Relaxed structures: In0.375Ga0.625As0.125Sb0.875/In0.625Al0.375As0.5Sb0.5 on GaSb(001)

Each layer is strained to the substrate's lattice, and an alloy is one quasirandom cell.

A superlattice of the two layers (Al11As16Ga15In22Sb32), relaxed in r2SCAN:
96
Lattice="8.6394 0 0 0 8.6394 0 0 0 37.52" pbc="T T T"
In 8.514 4.294 0.839
Ga 4.443 4.383 0.798
In 4.408 8.602 0.815
In 8.541 0.039 0.938
Sb 2.266 4.336 2.337
As 6.359 4.317 2.39
Sb 2.187 0.015 2.507
As 6.438 0.025 2.513
Ga 6.412 2.199 3.832
Ga 6.437 6.46 3.779
Ga 2.211 2.224 3.946
Ga 2.188 6.445 3.92
Sb 8.606 6.398 5.318
Sb 8.612 2.271 5.364
Sb 4.342 6.477 5.428
Sb 4.336 2.173 5.514
Ga 4.33 4.363 7.008
Ga 8.626 4.363 6.98
Ga 4.328 8.604 7.008
In 8.634 8.628 6.998
Sb 2.157 4.403 8.533
Sb 6.482 4.406 8.525
Sb 6.381 8.56 8.639
Sb 2.261 8.564 8.651
In 6.444 2.204 10.218
Ga 2.2 6.442 10.237
Ga 6.449 6.44 10.194
In 2.212 2.204 10.275
Sb 8.616 6.459 11.701
Sb 4.358 6.372 11.831
Sb 8.616 2.162 11.915
Sb 4.365 2.269 12.045
In 8.533 8.565 13.537
Ga 4.427 4.378 13.6
In 8.553 4.376 13.58
In 4.425 8.582 13.57
Sb 2.263 4.354 15.142
As 6.39 4.357 15.131
Sb 2.142 8.608 15.174
As 6.496 8.602 15.208
Ga 6.465 2.176 16.49
Ga 2.171 2.158 16.638
Ga 6.456 6.46 16.565
Ga 2.186 6.481 16.704
Sb 4.36 2.055 18.107
Sb 8.601 2.252 18.091
Sb 8.617 6.375 18.134
Sb 4.35 6.569 18.194
Al 4.353 0.025 19.828
In 8.598 0 19.763
Al 0.058 4.304 19.778
In 4.293 4.28 19.771
As 2.245 0.083 21.166
As 2.071 4.226 21.219
As 6.383 8.625 21.299
Sb 6.579 4.321 21.399
Al 2.14 2.132 22.581
Al 6.496 2.001 22.745
In 2.195 6.495 22.667
Al 6.399 6.622 22.795
Sb 4.273 2.137 24.167
As 4.367 6.532 24.18
Sb 0.052 2 24.257
Sb 8.576 6.601 24.337
In 4.341 4.433 25.753
In 8.618 4.278 25.889
In 4.241 8.556 25.884
Al 0.131 8.637 26.014
Sb 2.212 4.345 27.54
As 2.111 8.58 27.469
Sb 6.559 8.6 27.49
Sb 6.421 4.347 27.593
In 2.236 2.021 29.09
In 6.363 2.114 29.229
In 2.149 6.584 29.215
In 6.493 6.511 29.352
As 4.261 1.993 30.786
Sb 0.025 2.221 30.804
As 4.272 6.628 30.809
As 0.053 6.442 30.851
In 4.222 4.302 32.133
Al 4.294 0.001 32.28
Al 0.121 4.433 32.278
In 8.633 8.57 32.425
As 2.113 4.276 33.736
Sb 6.525 4.359 33.73
As 2.305 0.062 33.782
As 6.304 8.599 33.787
Al 6.442 2.065 35.115
Al 2.189 2.18 35.105
In 2.294 6.474 35.279
Al 6.318 6.567 35.25
Sb 8.624 2.119 36.607
Sb 4.336 2.261 36.708
Sb 8.52 6.529 36.714
As 4.442 6.403 36.847
